Relaxed structures from a DFT study of interstitial O near the interface of amorphous Al2O3 on amorphous InGaZnO4

They can include metastable forms and reference structures, such as a clean host or a free molecule. Learned potentials proposed many of the starting structures, and made any amorphous part.

A periodic cell (Al52Ga20In20O159Zn20, charge +2), relaxed in r2SCAN:
271
Lattice="11 0 0 0 11 0 0 0 25.6374" pbc="T T T"
Ga 8.296 3.758 0.302
O 7.608 9.488 0.268
O 0.298 9.92 0.276
In 2.601 3.964 0.504
Zn 6.913 0.249 0.645
Zn 3.601 0.535 0.685
O 5.726 7.19 0.685
Ga 5.714 5.305 1.108
O 8.984 5.335 1.088
In 3.595 7.515 1.116
In 9.436 9.094 1.126
O 5.909 3.249 1.199
In 10.97 6.147 1.181
O 1.409 7.718 1.171
O 3.86 5.389 1.369
O 3.113 2.217 1.617
O 9.084 2.708 1.628
O 3.385 9.781 1.567
Zn 10.998 2.884 1.657
O 0.43 0.97 1.766
Zn 1.513 9.65 1.86
O 5.756 0.32 2.246
O 0.917 4.472 2.215
Ga 5.84 2.108 2.583
O 9.703 7.526 2.601
O 8.861 10.537 2.623
O 6.412 5.577 2.911
Zn 8.466 5.808 2.938
O 4.335 7.728 3.142
Ga 10.441 0.303 3.153
Ga 2.899 2.019 3.405
In 4.428 9.914 3.405
Zn 8.857 2.836 3.536
O 0.484 9.724 3.549
O 1.119 6.708 3.805
O 7.156 2.024 3.89
O 4.631 2.695 3.894
Zn 4.987 4.708 3.995
Ga 1.348 4.842 3.989
Ga 10.824 7.985 4.021
O 3.026 0.34 4.08
O 9.275 4.551 4.245
In 6.09 7.362 4.308
O 1.699 2.954 4.383
Zn 2.935 7.14 4.369
O 6.169 9.435 4.421
In 7.586 10.945 4.372
O 10.069 1.489 4.481
O 3.203 5.181 4.614
Zn 1.748 10.246 5.002
O 7.964 6.942 5.076
O 3.048 8.85 5.243
Ga 5.723 2.368 5.501
Zn 0.091 2.738 5.632
O 6.135 4.199 5.579
O 8.892 10.119 5.799
O 0.758 4.74 5.865
In 8.231 4.994 5.947
O 10.766 8.1 5.859
O 6.609 0.888 6.086
O 5.114 6.818 6.137
In 2.739 3.937 6.325
O 4.106 2.245 6.579
Zn 0.257 6.357 6.69
In 8.684 8.217 6.69
O 0.964 10.662 6.745
In 3.972 8.271 7.016
In 9.889 0.349 7.119
O 9.691 2.478 7.132
Zn 2.702 0.827 7.212
O 1.458 2.429 7.186
Zn 5.623 5.335 7.343
O 9.403 6.239 7.388
O 1.838 7.415 7.537
Ga 0.81 8.973 7.532
O 4.125 10.371 7.558
O 7.424 4.409 7.8
O 6.933 8.78 7.811
In 6.293 10.813 7.82
O 3.928 4.49 8.008
O 10.14 8.925 8.389
O 8.281 0.33 8.533
In 8.01 2.533 8.533
Ga 4.371 2.708 8.457
O 5.998 1.882 8.661
In 0.175 2.976 8.753
Zn 8.541 5.493 9.015
O 3.212 1.283 9.249
O 4.207 8.185 9.17
O 1.909 9.525 9.207
O 10.752 0.939 9.275
O 5.877 6.004 9.258
Ga 3.791 10.035 9.45
Zn 2.151 7.453 9.5
In 6.313 8.043 9.646
O 9.435 3.813 9.662
Zn 1.29 0.097 9.981
O 1.62 3.762 10.035
Ga 9.944 7.97 9.98
O 5.565 10.417 10.026
Ga 4.557 5.208 10.243
O 8.285 7.093 10.167
O 0.354 6.855 10.262
O 4.443 3.357 10.366
In 9.196 0.213 10.51
Zn 5.897 1.462 10.58
O 7.835 1.782 10.713
Ga 2.779 2.483 10.757
O 3.043 6.284 10.771
O 9.787 9.37 11.236
In 1.068 5.27 11.448
O 1.817 1.087 11.478
In 9.072 3.073 11.736
O 3.39 9.353 11.702
O 5.33 5.887 11.916
Zn 7.482 6.401 11.932
Ga 4.166 7.496 11.868
O 5.911 8.378 11.963
Zn 5.143 10.288 12.209
O 5.102 1.218 12.284
O 10.9 3.703 12.275
O 8.046 4.696 12.449
O 9.983 1.03 12.534
O 3.084 3.064 12.7
O 2.895 4.369 12.749
Ga 0.81 1.177 12.976
Ga 9.829 8.888 13.039
O 8.3 7.783 13.19
O 0.592 8.257 13.305
Ga 2.329 9.162 13.27
Zn 4.542 5.135 13.523
O 3.327 7.396 13.479
O 0.766 5.577 13.557
Ga 5.877 2.065 13.68
O 7.762 2.248 13.752
Ga 6.691 8.454 13.794
O 1.472 10.732 13.895
O 5.862 3.86 14.024
O 6.279 10.222 14.022
Al 0.069 4.027 14.075
Al 7.708 4.133 14.091
O 0.993 2.486 14.223
Al 0.714 6.981 14.547
O 9.532 9.95 14.502
In 9.214 1.05 14.73
O 9.419 3.929 14.803
O 7.421 5.638 15.069
O 3.129 9.281 15.054
Al 3.667 7.571 15.332
O 5.756 7.67 15.254
O 5.326 1.485 15.382
O 4.162 5.756 15.378
O 10.23 7.232 15.46
Al 1.942 10.448 15.646
Al 6.162 10.947 15.645
O 1.995 6.807 15.692
O 3.078 3.434 15.797
Al 5.835 5.785 15.95
Al 1.411 2.529 16.018
O 0.68 4.277 15.96
Al 8.693 6.491 16.003
Al 9.87 8.975 15.959
Al 2.456 5.082 16.061
O 7.817 0.296 16.2
O 2.24 1.018 16.282
O 10.5 1.908 16.274
O 8.256 8.251 16.344
Al 4.604 2.805 16.414
O 0.464 9.668 16.373
Al 9.792 3.58 16.629
O 5.751 4.152 16.814
O 5.543 9.778 16.799
Al 6.593 8.294 16.965
O 8.079 2.811 17.19
O 8.932 5.167 17.179
O 3.945 7.699 17.28
O 6.649 6.474 17.426
Al 7.304 4.317 17.647
O 2.727 10.182 17.671
Al 7.912 1.155 17.757
O 2.504 5.239 17.83
O 4.286 1.971 17.921
Al 4.196 9.338 17.856
O 1.512 2.602 18.024
Al 2.632 1.076 18.132
Al 0.978 9.602 18.1
Al 2.747 6.897 18.341
O 10.313 3.518 18.461
O 6.497 0.575 18.64
O 1.381 7.957 18.556
O 10.22 9.119 18.627
O 9.354 0.838 18.73
Al 10.908 1.825 18.738
Al 1.179 4.32 18.66
O 6.828 8.578 18.731
O 0.892 0.24 18.843
O 0.129 5.751 18.91
Al 9.464 5.056 19.242
Al 7.235 6.846 19.173
O 7.507 4.749 19.343
Al 10.715 7.458 19.293
O 8.972 6.848 19.36
Al 5.124 1.553 19.467
O 4.574 9.365 19.632
Al 9.493 10.337 19.682
Al 6.403 10.018 19.812
O 3.339 0.914 19.877
O 3.485 6.756 19.942
O 1.913 4.252 20.347
O 6.003 2.834 20.448
O 5.98 6.422 20.355
O 0.472 1.948 20.482
O 8.008 10.256 20.542
Al 1.008 0.215 20.743
Al 6.175 4.651 20.798
Al 4.866 7.79 20.762
O 5.57 0.389 20.875
O 2.094 9.77 20.855
Al 3.779 10.51 20.945
O 9.804 4.704 20.964
O 0.145 7.481 21.022
Al 2.98 5.495 21.059
O 10.468 10.403 21.106
Al 1.342 3.022 21.511
O 6.225 8.816 21.46
O 4.404 4.603 21.64
Al 6.613 1.687 21.822
Al 1.701 8.202 21.807
Al 0.078 5.782 21.854
O 3.637 8.242 22.032
O 1.848 6.298 22.156
Al 7.616 9.644 22.155
O 8.286 2.354 22.252
O 7.211 4.882 22.306
Al 8.879 4.197 22.405
O 1.037 0.492 22.549
O 2.733 2.475 22.52
O 0.488 4.01 22.665
O 3.887 10.94 22.758
Al 4.174 3.408 22.934
Al 10.632 10.264 22.896
O 6.999 0.126 23.017
O 9.083 9.093 23.003
O 5.645 2.449 23.127
O 9.803 5.965 23.108
Al 2.504 0.871 23.333
O 0.788 8.875 23.299
O 5.046 6.444 23.622
Al 6.605 5.777 23.724
Al 4.166 7.912 23.666
Al 5.365 10.83 23.74
Al 9.297 7.484 23.795
Al 8.724 1.725 23.874
O 10.024 0.54 24.199
O 9.335 3.553 24.205
O 7.6 7.182 24.221
O 5.385 9.132 24.276
Al 0.12 3.939 24.356
O 4.092 3.515 24.701
O 2.841 8.033 24.789
O 2.173 0.538 24.988
Al 5.74 2.674 25.023
Al 1.064 8.405 25.044
O 6.713 4.617 25.101
O 5.208 0.843 25.195
O 7.527 1.965 25.187
O 1.017 5.154 25.24
Al 6.585 8.235 25.237
O 10.283 7.678 25.266
O 0.593 2.579 25.367
Al 0.47 0.747 25.528

A periodic cell (Al52Ga20In20O159Zn20), relaxed in r2SCAN:
271
Lattice="11 0 0 0 11 0 0 0 25.6374" pbc="T T T"
Ga 8.29 3.769 0.326
O 7.602 9.5 0.264
O 0.296 9.934 0.281
In 2.584 3.962 0.501
Zn 6.9 0.268 0.6
Zn 3.612 0.53 0.675
O 5.723 7.201 0.683
Ga 5.709 5.313 1.112
O 8.976 5.35 1.091
In 3.586 7.515 1.105
In 9.43 9.096 1.134
O 5.91 3.248 1.196
In 10.959 6.152 1.17
O 1.399 7.721 1.154
O 3.853 5.395 1.341
O 3.384 9.765 1.541
O 3.114 2.215 1.6
O 9.063 2.669 1.611
Zn 10.968 2.892 1.658
O 0.438 0.982 1.768
Zn 1.517 9.646 1.863
O 5.696 0.323 2.164
O 0.919 4.471 2.195
Ga 5.846 2.09 2.572
O 9.719 7.524 2.603
O 8.889 10.517 2.639
O 6.416 5.568 2.906
Zn 8.48 5.797 2.956
O 4.347 7.72 3.128
Ga 10.467 0.294 3.159
Ga 2.909 1.999 3.389
In 4.448 9.899 3.375
Zn 8.845 2.812 3.525
O 0.512 9.718 3.559
O 1.155 6.707 3.776
O 7.162 1.957 3.873
O 4.641 2.666 3.885
O 3.024 0.308 4.037
Zn 5.026 4.676 4.024
Ga 1.374 4.837 3.968
Ga 10.849 7.972 4.022
O 9.282 4.519 4.244
O 1.702 2.941 4.35
In 6.11 7.346 4.306
O 6.216 9.415 4.338
Zn 2.967 7.125 4.377
In 7.637 10.914 4.411
O 10.072 1.474 4.482
O 3.228 5.161 4.588
Zn 1.785 10.222 5.03
O 7.984 6.913 5.079
O 3.101 8.838 5.249
Ga 5.727 2.318 5.51
Zn 0.086 2.75 5.623
O 6.179 4.139 5.567
O 0.78 4.735 5.831
O 8.952 10.094 5.814
O 10.788 8.063 5.852
In 8.253 4.957 5.962
O 6.587 0.813 6.08
O 5.139 6.793 6.127
In 2.756 3.897 6.294
O 4.114 2.205 6.557
Zn 0.283 6.338 6.693
In 8.733 8.187 6.712
O 1.004 10.619 6.769
In 4.005 8.248 7.03
In 9.934 0.358 7.122
O 1.452 2.411 7.148
O 9.694 2.49 7.121
Zn 2.745 0.81 7.267
Zn 5.644 5.324 7.368
O 9.432 6.196 7.391
O 1.867 7.372 7.541
Ga 0.865 8.952 7.613
O 4.122 10.323 7.648
O 7.447 4.383 7.81
O 6.97 8.746 7.807
O 3.942 4.478 7.939
In 6.292 10.789 7.867
O 10.181 8.845 8.421
O 8.307 0.303 8.518
Ga 4.38 2.729 8.463
O 6.007 1.867 8.637
In 8.036 2.514 8.55
In 0.231 2.982 8.761
Zn 8.567 5.46 9.037
O 10.791 0.917 9.19
O 3.203 1.399 9.218
O 4.264 8.076 9.155
O 1.926 9.46 9.236
O 5.966 5.965 9.293
Zn 2.197 7.29 9.495
Ga 3.819 9.863 9.57
O 9.49 3.792 9.686
In 6.386 8.007 9.659
Zn 1.394 0.149 9.852
O 1.646 3.802 10.041
Ga 10.016 7.908 10.037
O 5.621 10.346 10.014
O 8.343 7.044 10.21
O 0.421 6.784 10.318
O 4.537 3.368 10.37
Ga 4.7 5.2 10.361
In 9.255 0.197 10.484
Zn 5.91 1.502 10.57
O 7.858 1.785 10.673
Ga 2.831 2.56 10.843
O 3.151 6.245 10.811
O 9.77 9.331 11.235
O 1.868 1.056 11.383
In 1.126 5.204 11.582
O 3.46 9.353 11.619
In 9.14 3.007 11.748
Ga 4.24 7.447 11.908
O 5.414 5.866 12.024
Zn 7.577 6.369 12.007
O 5.957 8.368 11.993
Zn 5.233 10.264 12.191
O 5.186 1.168 12.278
O 10.029 0.976 12.381
O 0.032 3.487 12.353
O 8.162 4.653 12.492
O 2.851 2.933 12.716
Ga 0.873 1.361 12.854
O 2.636 4.373 12.973
Ga 9.841 8.967 13.056
O 8.348 7.794 13.245
Ga 2.337 9.206 13.206
O 0.591 8.323 13.334
O 3.291 7.48 13.44
Zn 4.419 4.887 13.459
O 0.265 5.654 13.514
Ga 5.948 1.998 13.68
O 7.834 2.198 13.754
Ga 6.725 8.444 13.822
O 1.537 10.82 13.773
O 5.893 3.801 14.008
Al 0.006 3.998 14.137
Al 7.722 4.09 14.109
O 6.334 10.21 14.054
O 0.504 2.221 14.434
Al 0.609 6.994 14.526
O 9.542 10.018 14.533
In 9.405 1.142 14.777
O 9.368 3.831 14.933
O 7.432 5.637 15.052
O 3.087 9.302 15.056
O 5.739 7.655 15.248
O 4.136 5.751 15.312
Al 3.611 7.572 15.281
O 5.37 1.465 15.393
Al 1.895 10.511 15.518
O 1.96 6.765 15.58
O 10.223 7.304 15.567
Al 6.244 10.949 15.665
O 3.067 3.387 15.775
O 0.73 4.279 15.868
Al 5.809 5.784 15.869
Al 2.468 5.059 15.994
Al 8.675 6.529 16.007
Al 9.838 9.04 16.018
Al 1.354 2.527 16.083
O 7.886 0.353 16.228
O 2.202 1.016 16.293
O 8.196 8.286 16.327
O 0.464 9.745 16.338
Al 4.602 2.785 16.387
O 10.479 1.93 16.642
Al 9.681 3.574 16.748
O 5.715 4.165 16.773
O 5.55 9.785 16.789
Al 6.539 8.269 16.952
O 8.901 5.21 17.205
O 3.907 7.718 17.247
O 8.007 2.871 17.305
O 6.617 6.443 17.411
Al 7.227 4.413 17.66
O 2.746 10.231 17.745
Al 7.895 1.188 17.793
O 2.472 5.265 17.777
Al 4.189 9.355 17.832
O 4.287 1.979 17.912
O 1.537 2.653 18.036
Al 2.627 1.098 18.136
Al 0.998 9.657 18.053
Al 2.712 6.915 18.313
O 10.313 3.599 18.517
O 1.365 8.006 18.519
O 6.471 0.569 18.637
Al 10.865 1.846 18.625
O 10.193 9.165 18.554
Al 1.162 4.36 18.663
O 6.764 8.559 18.723
O 0.86 0.27 18.824
O 9.295 0.882 18.814
O 0.13 5.814 18.904
Al 9.463 5.124 19.237
Al 7.21 6.85 19.183
O 8.951 6.904 19.347
Al 10.707 7.513 19.275
O 7.469 4.821 19.362
Al 5.113 1.572 19.462
O 4.556 9.387 19.629
Al 9.48 10.353 19.669
Al 6.379 10.023 19.799
O 3.329 0.963 19.89
O 3.449 6.779 19.92
O 1.897 4.287 20.345
O 0.452 1.979 20.44
O 5.997 2.86 20.439
O 5.944 6.451 20.371
O 7.992 10.208 20.518
Al 0.972 0.258 20.716
Al 4.832 7.819 20.746
Al 6.154 4.681 20.808
O 5.564 0.412 20.871
O 2.07 9.81 20.852
Al 3.752 10.541 20.926
O 9.778 4.772 20.959
O 0.121 7.541 21.005
Al 2.953 5.531 21.062
O 10.447 10.421 21.097
Al 1.309 3.043 21.485
O 6.186 8.836 21.473
O 4.381 4.629 21.636
Al 6.606 1.713 21.814
Al 0.057 5.845 21.828
Al 1.669 8.228 21.789
O 3.606 8.253 22.023
Al 7.596 9.65 22.143
O 1.823 6.321 22.162
O 8.281 2.381 22.25
O 7.202 4.905 22.312
Al 8.885 4.236 22.404
O 1.008 0.528 22.533
O 2.705 2.505 22.514
O 0.439 4.013 22.647
O 3.863 10.96 22.74
Al 4.152 3.429 22.924
Al 10.617 10.289 22.884
O 6.985 0.139 22.997
O 9.064 9.116 23.002
O 5.633 2.482 23.109
O 9.797 5.995 23.109
Al 2.48 0.895 23.317
O 0.774 8.906 23.297
O 5.033 6.459 23.626
Al 6.591 5.793 23.73
Al 4.147 7.924 23.653
Al 5.347 10.84 23.708
Al 9.283 7.51 23.794
Al 8.727 1.76 23.872
O 10.014 0.56 24.2
O 9.324 3.576 24.213
O 7.586 7.201 24.217
Al 0.112 3.951 24.345
O 5.368 9.147 24.269
O 4.079 3.528 24.692
O 2.828 8.048 24.779
O 2.168 0.551 24.976
Al 5.73 2.692 25.009
Al 1.053 8.423 25.038
O 6.702 4.63 25.103
O 5.191 0.862 25.153
O 7.51 1.976 25.164
O 1.01 5.165 25.227
Al 6.57 8.252 25.234
O 10.269 7.7 25.263
O 0.587 2.593 25.364
Al 0.47 0.759 25.532

A periodic cell (Al52Ga20In20O159Zn20, charge +2, net moment 2 μB), relaxed in HSE06:
271
Lattice="11 0 0 0 11 0 0 0 25.6374" pbc="T T T"
O 7.583 9.478 0.237
Ga 8.31 3.764 0.306
O 0.267 9.926 0.258
In 2.604 3.969 0.478
Zn 6.934 0.247 0.659
Zn 3.549 0.555 0.663
O 5.703 7.211 0.66
Ga 5.7 5.327 1.066
O 8.992 5.336 1.09
In 10.955 6.154 1.148
In 3.581 7.523 1.075
O 1.396 7.723 1.142
In 9.409 9.087 1.06
O 5.866 3.243 1.177
O 3.849 5.4 1.319
O 3.072 2.228 1.625
O 9.079 2.691 1.627
Zn 10.988 2.913 1.619
O 3.336 9.832 1.594
O 0.405 0.985 1.748
Zn 1.46 9.652 1.843
O 0.901 4.504 2.208
O 5.833 0.302 2.347
O 8.793 10.591 2.493
Ga 5.795 2.125 2.561
O 9.64 7.559 2.555
O 6.377 5.591 2.873
Zn 8.442 5.819 2.925
Ga 10.358 0.322 3.078
O 4.263 7.722 3.093
Ga 2.831 2.038 3.412
Zn 8.813 2.881 3.51
O 0.392 9.751 3.511
In 4.27 9.902 3.46
O 1.033 6.75 3.782
O 7.121 2.09 3.863
O 4.58 2.701 3.865
Zn 4.949 4.706 3.939
Ga 1.333 4.901 3.97
Ga 10.72 8.018 3.988
O 2.919 0.379 4.135
In 7.351 10.915 4.118
O 9.266 4.558 4.284
Zn 2.853 7.161 4.289
In 5.993 7.346 4.278
O 1.659 3.025 4.382
O 6.001 9.399 4.436
O 10.091 1.469 4.499
O 3.184 5.217 4.587
O 7.859 6.932 5.041
Zn 1.611 10.237 5.012
O 2.954 8.872 5.169
Ga 5.7 2.416 5.449
O 6.101 4.241 5.543
O 8.702 10.068 5.504
Zn 0.074 2.957 5.617
O 10.611 8.158 5.806
O 6.497 0.862 5.943
O 0.802 4.882 5.886
In 8.174 5.026 5.942
O 5.037 6.888 6.138
In 2.745 4.014 6.329
In 9.729 0.525 6.474
O 4.117 2.317 6.57
In 8.596 8.248 6.587
Zn 0.208 6.505 6.679
O 0.795 10.746 6.724
O 9.701 2.577 7.048
In 3.827 8.305 6.957
Zn 2.671 0.938 7.149
O 1.456 2.523 7.175
Zn 5.584 5.412 7.33
O 9.336 6.315 7.373
O 4.043 10.412 7.443
O 1.706 7.641 7.593
In 6.275 10.825 7.675
O 7.387 4.413 7.785
O 6.989 8.841 7.844
Ga 0.743 9.23 7.789
O 3.931 4.513 8.004
O 8.36 0.423 8.133
Ga 4.462 2.753 8.428
In 8.048 2.554 8.505
O 10.063 9.06 8.574
O 6.05 1.877 8.666
In 0.136 2.957 8.728
Zn 8.527 5.484 8.991
O 4.118 8.243 9.101
O 3.238 1.337 9.185
O 5.83 6.09 9.243
O 1.893 9.694 9.319
Ga 3.791 10.118 9.31
Zn 2.179 7.489 9.537
O 10.872 1.069 9.569
O 9.412 3.785 9.65
In 6.253 8.1 9.641
O 5.582 10.383 9.846
O 1.561 3.847 10.002
In 9.246 10.91 9.954
Ga 9.9 7.918 10.052
O 8.256 7.059 10.183
Zn 1.372 0.202 10.289
Ga 4.576 5.263 10.267
O 0.359 6.873 10.268
O 4.42 3.423 10.373
Zn 6.079 1.255 10.554
O 8.03 1.503 10.595
Ga 2.772 2.586 10.555
O 3.045 6.284 10.835
O 9.761 9.367 11.253
In 0.947 5.28 11.442
O 2.051 1.324 11.654
In 9.139 2.808 11.776
O 3.359 9.354 11.8
O 5.375 5.929 11.92
Zn 7.573 6.284 11.934
Ga 4.167 7.521 11.915
O 5.872 8.45 11.953
O 5.283 1.185 12.266
O 10.872 3.721 12.297
O 8.1 4.541 12.397
Zn 5.048 10.293 12.37
O 10.113 1.059 12.79
O 3.188 3.745 12.881
Ga 0.911 1.219 13.099
Ga 9.818 8.903 13.054
O 8.296 7.757 13.162
O 0.591 8.228 13.323
Ga 2.318 9.121 13.347
O 3.398 2.717 13.457
O 3.36 7.351 13.525
Zn 4.725 5.21 13.554
O 0.918 5.521 13.554
Ga 6.008 2.006 13.706
O 7.858 2.201 13.78
Ga 6.7 8.433 13.779
O 5.935 3.809 14.008
O 1.542 10.728 13.951
Al 0.104 4.023 14.097
Al 7.78 4.09 14.078
O 6.274 10.188 14.076
O 1.064 2.548 14.299
Al 0.756 6.927 14.543
O 9.536 9.889 14.552
In 9.31 1.006 14.804
O 9.466 3.948 14.841
O 7.445 5.604 15.056
O 3.154 9.241 15.091
O 5.793 7.636 15.258
O 5.368 1.466 15.395
O 4.204 5.717 15.381
O 10.26 7.167 15.441
Al 3.696 7.535 15.367
O 2.024 6.779 15.712
Al 1.994 10.42 15.718
Al 6.197 10.924 15.689
O 3.111 3.426 15.873
O 0.703 4.293 16.022
Al 5.875 5.756 15.978
Al 8.722 6.44 15.999
Al 9.915 8.902 15.977
Al 1.417 2.534 16.087
Al 2.467 5.066 16.113
O 7.848 0.284 16.224
O 2.256 1.014 16.311
O 10.538 1.906 16.359
O 8.303 8.188 16.372
O 0.494 9.624 16.39
Al 4.641 2.779 16.45
Al 9.822 3.575 16.665
O 5.789 4.123 16.828
O 5.573 9.74 16.817
Al 6.632 8.259 16.978
O 8.107 2.79 17.221
O 8.938 5.145 17.2
O 3.964 7.666 17.299
O 6.664 6.448 17.44
Al 7.331 4.289 17.674
O 2.749 10.155 17.657
Al 7.933 1.137 17.782
O 4.312 1.939 17.942
O 2.526 5.231 17.871
Al 4.219 9.308 17.863
O 1.54 2.6 18.053
Al 0.992 9.579 18.123
Al 2.648 1.062 18.156
Al 2.763 6.885 18.376
O 10.334 3.515 18.49
O 1.405 7.947 18.591
O 10.24 9.1 18.639
O 6.513 0.552 18.653
O 9.373 0.815 18.744
Al 10.92 1.81 18.713
Al 1.179 4.319 18.681
O 6.838 8.548 18.742
O 0.918 0.228 18.835
O 0.136 5.75 18.909
Al 7.25 6.819 19.189
Al 9.484 5.054 19.256
Al 10.725 7.443 19.323
O 7.513 4.732 19.362
O 8.979 6.832 19.373
Al 5.138 1.516 19.487
O 4.585 9.344 19.634
Al 9.503 10.316 19.686
Al 6.413 9.99 19.821
O 3.362 0.877 19.885
O 3.506 6.74 19.969
O 1.912 4.256 20.367
O 5.993 6.403 20.37
O 0.489 1.935 20.467
O 6.004 2.812 20.464
O 8.017 10.238 20.543
Al 1.008 0.209 20.739
Al 6.18 4.633 20.81
Al 4.883 7.773 20.768
O 5.585 0.363 20.888
O 2.086 9.762 20.856
O 9.814 4.701 20.973
O 0.139 7.473 21.042
Al 3.779 10.467 20.96
Al 2.985 5.488 21.089
O 10.471 10.402 21.105
Al 1.334 3.015 21.506
O 6.239 8.803 21.456
O 4.411 4.585 21.655
Al 6.621 1.672 21.826
Al 1.686 8.185 21.798
Al 0.095 5.785 21.852
O 3.645 8.275 22.015
O 1.867 6.298 22.182
Al 7.618 9.642 22.156
O 8.281 2.358 22.258
O 7.21 4.869 22.319
Al 8.888 4.208 22.409
O 1.024 0.491 22.542
O 2.724 2.465 22.514
O 0.487 4.001 22.662
O 3.885 10.947 22.765
Al 4.174 3.375 22.924
Al 10.63 10.262 22.887
O 7.01 0.124 23.023
O 9.083 9.091 23
O 5.631 2.399 23.138
O 9.81 5.947 23.112
Al 2.49 0.864 23.317
O 0.787 8.88 23.293
O 5.056 6.479 23.612
Al 4.162 7.938 23.648
Al 6.6 5.78 23.718
Al 5.368 10.857 23.74
Al 9.3 7.476 23.769
Al 8.714 1.733 23.873
O 10.012 0.547 24.189
O 9.331 3.553 24.21
O 7.602 7.182 24.202
Al 0.114 3.943 24.343
O 5.379 9.152 24.254
O 4.089 3.496 24.688
O 2.843 8.064 24.78
O 2.144 0.539 24.969
Al 5.734 2.658 25.025
Al 1.055 8.416 25.026
O 6.71 4.635 25.112
O 5.209 0.828 25.235
O 7.52 1.973 25.185
O 1.017 5.14 25.24
O 10.282 7.678 25.24
Al 6.566 8.232 25.197
O 0.585 2.583 25.352
Al 0.443 0.757 25.505
